Relaxed structures: Immm RbO(001) on Pm-3m BaSnO3(110)

1 cell of RbO(001) on 1 of BaSnO3(110), with [100] along [001]; the film is strained by −0.4% and −2.0% in the plane and +1.0% along its normal. The learned potential PET-MAD placed the film on the substrate, for up to three pairs of terminations. DFT then relaxed up to 6 Å on each side of the interface, with the rest of the substrate held and the rest of the film rigid, and the same atoms of each slab alone.

The interface (7 Ba, 33 O, 12 Rb and 7 Sn atoms), relaxed in r2SCAN+rVV10:
59
Lattice="4.1233 0 0 0 5.8312 0 0 0 56" pbc="T T F"
O 2.063 4.471 6.57
Ba 0.001 5.684 7.578
O 0.001 2.621 7.722
Sn 2.063 2.974 7.819
O 2.062 1.304 9.018
O 2.058 4.23 9.39
O 4.123 0.017 10.649
Ba 4.121 2.889 10.7
Sn 2.061 5.826 10.653
O 2.062 1.458 12.122
O 2.062 4.373 12.122
Ba 0 0 13.58
O 0 2.916 13.58
Sn 2.062 2.916 13.58
O 2.062 1.458 15.038
O 2.062 4.373 15.038
O 0 0 16.496
Sn 2.062 0 16.496
Ba 0 2.916 16.496
O 2.062 1.458 17.953
O 2.062 4.373 17.953
Ba 0 0 19.411
O 0 2.916 19.411
Sn 2.062 2.916 19.411
O 2.062 1.458 20.869
O 2.062 4.373 20.869
Ba 0.001 2.884 22.303
Sn 2.062 5.823 22.334
O 0.001 5.829 22.37
O 2.062 4.26 23.68
O 2.063 1.363 23.921
Sn 2.063 2.989 25.256
Ba 0.002 5.746 25.268
O 0.002 2.634 25.439
O 2.064 4.514 26.518
Rb 0.011 3.629 28.557
O 2.076 2.771 30.351
O 2.076 4.211 30.419
Rb 2.095 0.571 31.937
Rb 0.017 3.468 32.05
O 0.037 1.301 33.787
O 0.037 5.647 33.783
Rb 2.101 0.559 35.495
Rb 0.039 3.475 35.572
O 2.098 2.724 37.307
O 2.103 4.225 37.307
Rb 0.039 3.474 39.043
Rb 2.1 0.559 39.12
O 0.041 1.309 40.855
O 0.037 5.64 40.855
Rb 2.101 0.559 42.591
Rb 0.039 3.475 42.668
O 2.097 2.719 44.385
O 2.099 4.224 44.388
Rb 2.096 0.559 46.124
Rb 0.037 3.473 46.182
O 0.031 1.314 47.856
O 0.031 5.633 47.854
Rb 2.091 0.551 49.427

The strained slab of Immm RbO(001) alone (12 O and 12 Rb atoms), relaxed in r2SCAN+rVV10:
24
Lattice="4.1233 0 0 0 5.8312 0 0 0 34.56" pbc="T T F"
Rb 0.037 3.477 6.96
O 2.099 2.732 8.491
O 2.099 4.234 8.487
Rb 2.107 0.568 10.156
Rb 0.039 3.485 10.263
O 0.047 1.318 11.968
O 0.048 5.653 11.97
Rb 2.111 0.571 13.693
Rb 0.049 3.486 13.77
O 2.108 2.736 15.505
O 2.112 4.236 15.505
Rb 0.049 3.486 17.241
Rb 2.11 0.571 17.318
O 0.051 1.321 19.053
O 0.046 5.652 19.053
Rb 2.111 0.571 20.789
Rb 0.049 3.486 20.866
O 2.107 2.731 22.584
O 2.109 4.235 22.586
Rb 2.106 0.571 24.323
Rb 0.047 3.485 24.38
O 0.041 1.325 26.054
O 0.041 5.645 26.052
Rb 2.101 0.563 27.625
